Relaxed structures: Au2Bi3

In Au2Bi3, one Au atom in 12 was replaced by Ag or In. All runs used one cell of 30 atoms, in which the atoms and the lattice relaxed.

Au2Bi3 (P63/mmc), relaxed in HSE12s:
{"group": "P6_3/mmc", "cell": {"a": 4.818, "c": 13.582}, "sites": [["Au", "4f", "1/3", "2/3", 0.6455], ["Bi", "2b", 0, 0, 0.25], ["Bi", "4f", "1/3", "2/3", 0.0749]]}

Ag substituting for Au in Au2Bi3 (P63/mmc), 1 in 12, relaxed in r2SCAN:
{"group": "P31m", "cell": {"a": 8.368, "c": 13.593}, "sites": [["Ag", "1a", 0, 0, 0.147], ["Au", "1a", 0, 0, 0.3538], ["Au", "2b", "1/3", "2/3", 0.1459], ["Au", "2b", "1/3", "2/3", 0.3547], ["Au", "3c", 0, 0.6662, 0.6454], ["Au", "3c", 0, 0.6663, 0.8538], ["Bi", "1a", 0, 0, 0.5758], ["Bi", "1a", 0, 0, 0.925], ["Bi", "2b", "1/3", "2/3", 0.5754], ["Bi", "2b", "1/3", "2/3", 0.9252], ["Bi", "3c", 0, 0.3326, 0.7497], ["Bi", "3c", 0, 0.3354, 0.251], ["Bi", "3c", 0, 0.6653, 0.074], ["Bi", "3c", 0, 0.6678, 0.4246]]}

Ag substituting for Au in Au2Bi3 (P63/mmc), 1 in 12, relaxed in PBEsol:
{"group": "P31m", "cell": {"a": 8.32, "c": 13.371}, "sites": [["Ag", "1a", 0, 0, 0.1463], ["Au", "1a", 0, 0, 0.3544], ["Au", "2b", "1/3", "2/3", 0.1454], ["Au", "2b", "1/3", "2/3", 0.355], ["Au", "3c", 0, 0.6663, 0.8543], ["Au", "3c", 0, 0.6663, 0.6451], ["Bi", "1a", 0, 0, 0.5769], ["Bi", "1a", 0, 0, 0.9239], ["Bi", "2b", "1/3", "2/3", 0.5766], ["Bi", "2b", "1/3", "2/3", 0.9239], ["Bi", "3c", 0, 0.3325, 0.7499], ["Bi", "3c", 0, 0.3344, 0.2506], ["Bi", "3c", 0, 0.666, 0.0757], ["Bi", "3c", 0, 0.6675, 0.4233]]}

Ag substituting for Au in Au2Bi3 (P63/mmc), 1 in 12, relaxed in HSE12s:
{"group": "P31m", "cell": {"a": 8.337, "c": 13.623}, "sites": [["Ag", "1a", 0, 0, 0.853], ["Au", "1a", 0, 0, 0.6457], ["Au", "2b", "1/3", "2/3", 0.6453], ["Au", "2b", "1/3", "2/3", 0.8542], ["Au", "3c", 0, 0.3335, 0.1462], ["Au", "3c", 0, 0.3336, 0.3546], ["Bi", "1a", 0, 0, 0.0749], ["Bi", "1a", 0, 0, 0.4247], ["Bi", "2b", "1/3", "2/3", 0.0743], ["Bi", "2b", "1/3", "2/3", 0.425], ["Bi", "3c", 0, 0.3325, 0.5749], ["Bi", "3c", 0, 0.3353, 0.9266], ["Bi", "3c", 0, 0.6639, 0.7487], ["Bi", "3c", 0, 0.6673, 0.2503]]}

Ag substituting for Au in Au2Bi3 (P63/mmc), 1 in 12, relaxed in HSE06:
{"group": "P31m", "cell": {"a": 8.351, "c": 13.57}, "sites": [["Ag", "1a", 0, 0, 0.1468], ["Au", "1a", 0, 0, 0.3545], ["Au", "2b", "1/3", "2/3", 0.1456], ["Au", "2b", "1/3", "2/3", 0.3548], ["Au", "3c", 0, 0.6663, 0.6452], ["Au", "3c", 0, 0.6664, 0.8539], ["Bi", "1a", 0, 0, 0.5756], ["Bi", "1a", 0, 0, 0.9249], ["Bi", "2b", "1/3", "2/3", 0.5753], ["Bi", "2b", "1/3", "2/3", 0.9254], ["Bi", "3c", 0, 0.3326, 0.7497], ["Bi", "3c", 0, 0.3358, 0.2512], ["Bi", "3c", 0, 0.6649, 0.0738], ["Bi", "3c", 0, 0.6676, 0.4248]]}

In substituting for Au in Au2Bi3 (P63/mmc), 1 in 12, relaxed in r2SCAN:
{"group": "P31m", "cell": {"a": 8.442, "c": 13.533}, "sites": [["Au", "1a", 0, 0, 0.3559], ["Au", "2b", "1/3", "2/3", 0.145], ["Au", "2b", "1/3", "2/3", 0.3586], ["Au", "3c", 0, 0.6653, 0.8533], ["Au", "3c", 0, 0.6663, 0.6436], ["Bi", "1a", 0, 0, 0.5787], ["Bi", "1a", 0, 0, 0.9145], ["Bi", "2b", "1/3", "2/3", 0.5786], ["Bi", "2b", "1/3", "2/3", 0.9205], ["Bi", "3c", 0, 0.3329, 0.7486], ["Bi", "3c", 0, 0.3531, 0.2556], ["Bi", "3c", 0, 0.6566, 0.0736], ["Bi", "3c", 0, 0.669, 0.4239], ["In", "1a", 0, 0, 0.1498]]}

In substituting for Au in Au2Bi3 (P63/mmc), 1 in 12, relaxed in PBEsol:
{"group": "P31m", "cell": {"a": 8.379, "c": 13.365}, "sites": [["Au", "1a", 0, 0, 0.6442], ["Au", "2b", "1/3", "2/3", 0.6418], ["Au", "2b", "1/3", "2/3", 0.8549], ["Au", "3c", 0, 0.3336, 0.3562], ["Au", "3c", 0, 0.3348, 0.1463], ["Bi", "1a", 0, 0, 0.0859], ["Bi", "1a", 0, 0, 0.4207], ["Bi", "2b", "1/3", "2/3", 0.0799], ["Bi", "2b", "1/3", "2/3", 0.421], ["Bi", "3c", 0, 0.331, 0.5767], ["Bi", "3c", 0, 0.3434, 0.9258], ["Bi", "3c", 0, 0.6499, 0.7443], ["Bi", "3c", 0, 0.667, 0.2516], ["In", "1a", 0, 0, 0.8513]]}

In substituting for Au in Au2Bi3 (P63/mmc), 1 in 12, relaxed in HSE12s:
{"group": "P31m", "cell": {"a": 8.422, "c": 13.517}, "sites": [["Au", "1a", 0, 0, 0.3559], ["Au", "2b", "1/3", "2/3", 0.1449], ["Au", "2b", "1/3", "2/3", 0.3583], ["Au", "3c", 0, 0.6653, 0.8537], ["Au", "3c", 0, 0.6666, 0.6436], ["Bi", "1a", 0, 0, 0.5781], ["Bi", "1a", 0, 0, 0.9147], ["Bi", "2b", "1/3", "2/3", 0.5781], ["Bi", "2b", "1/3", "2/3", 0.9211], ["Bi", "3c", 0, 0.3329, 0.7486], ["Bi", "3c", 0, 0.3521, 0.2557], ["Bi", "3c", 0, 0.6567, 0.0734], ["Bi", "3c", 0, 0.6684, 0.4243], ["In", "1a", 0, 0, 0.1488]]}

In substituting for Au in Au2Bi3 (P63/mmc), 1 in 12, relaxed in HSE06:
{"group": "P31m", "cell": {"a": 8.427, "c": 13.498}, "sites": [["Au", "1a", 0, 0, 0.3558], ["Au", "2b", "1/3", "2/3", 0.1449], ["Au", "2b", "1/3", "2/3", 0.3584], ["Au", "3c", 0, 0.6653, 0.8537], ["Au", "3c", 0, 0.6666, 0.6436], ["Bi", "1a", 0, 0, 0.5783], ["Bi", "1a", 0, 0, 0.9145], ["Bi", "2b", "1/3", "2/3", 0.5784], ["Bi", "2b", "1/3", "2/3", 0.9209], ["Bi", "3c", 0, 0.333, 0.7485], ["Bi", "3c", 0, 0.352, 0.2558], ["Bi", "3c", 0, 0.6566, 0.0735], ["Bi", "3c", 0, 0.6685, 0.4241], ["In", "1a", 0, 0, 0.1487]]}
